Relaxed structures from a DFT study of the reaction Al(CH3)3* → Al(CH3)2* + CH3* on Al/Ni-terminated NiAl(110) precovered with 4.3 CO per nm²

They can include metastable forms and reference structures, such as a clean host or a free molecule. Learned potentials proposed many of the starting structures, and made any amorphous part.

A slab (Al32C4Ni32O4), relaxed in rev-vdW-DF2 with the first 32 atoms held:
72
Lattice="9.9787 0 0 -3.3262 9.408 0 0 0 22.5" pbc="T T F"
Ni 0 0 6
Al 2.495 0 6
Ni 4.989 0 6
Al 7.484 0 6
Al -0.832 2.352 6
Ni 1.663 2.352 6
Al 4.158 2.352 6
Ni 6.652 2.352 6
Ni -1.663 4.704 6
Al 0.832 4.704 6
Ni 3.326 4.704 6
Al 5.821 4.704 6
Al -2.495 7.056 6
Ni 0 7.056 6
Al 2.495 7.056 6
Ni 4.989 7.056 6
Al 0.832 1.176 8.037
Ni 3.326 1.176 8.037
Al 5.821 1.176 8.037
Ni 8.316 1.176 8.037
Ni 0 3.528 8.037
Al 2.495 3.528 8.037
Ni 4.989 3.528 8.037
Al 7.484 3.528 8.037
Al -0.832 5.88 8.037
Ni 1.663 5.88 8.037
Al 4.158 5.88 8.037
Ni 6.653 5.88 8.037
Ni -1.663 8.232 8.037
Al 0.832 8.232 8.037
Ni 3.326 8.232 8.037
Al 5.821 8.232 8.037
Ni 1.659 2.338 10.006
Ni -1.659 4.719 10.005
Al -2.494 7.074 10.03
Al -0.833 9.39 10.03
Al 7.483 0.013 10.104
Ni 9.958 0.023 10.067
Al 9.132 2.342 10.053
Al 4.174 2.357 10.068
Ni 6.658 2.361 10.118
Al 0.846 4.714 10.053
Ni 3.32 4.696 10.119
Al 5.803 4.7 10.068
Ni 0.02 7.033 10.067
Al 2.495 7.043 10.104
Ni 4.97 7.09 10.058
Ni 1.682 9.374 10.057
Ni 3.31 1.122 11.95
Ni 0 3.529 11.925
Ni 6.667 5.935 11.95
Ni -1.664 8.233 11.978
Al 0.873 1.169 12.136
Al 5.779 1.161 12.083
Al 2.471 3.437 12.089
Al 7.507 3.621 12.087
Al -0.875 5.889 12.136
Al 4.198 5.895 12.086
Al 0.787 8.23 12.13
Al 5.863 8.236 12.132
Ni 8.329 1.271 12.19
Ni 4.989 3.528 12.223
Ni 1.647 5.788 12.191
Ni 3.325 8.233 12.2
C 8.368 1.44 13.949
C 4.995 3.517 13.99
C 1.601 5.629 13.95
C 3.32 8.239 13.969
O 8.405 1.569 15.097
O 5 3.507 15.145
O 1.558 5.508 15.099
O 3.318 8.243 15.124
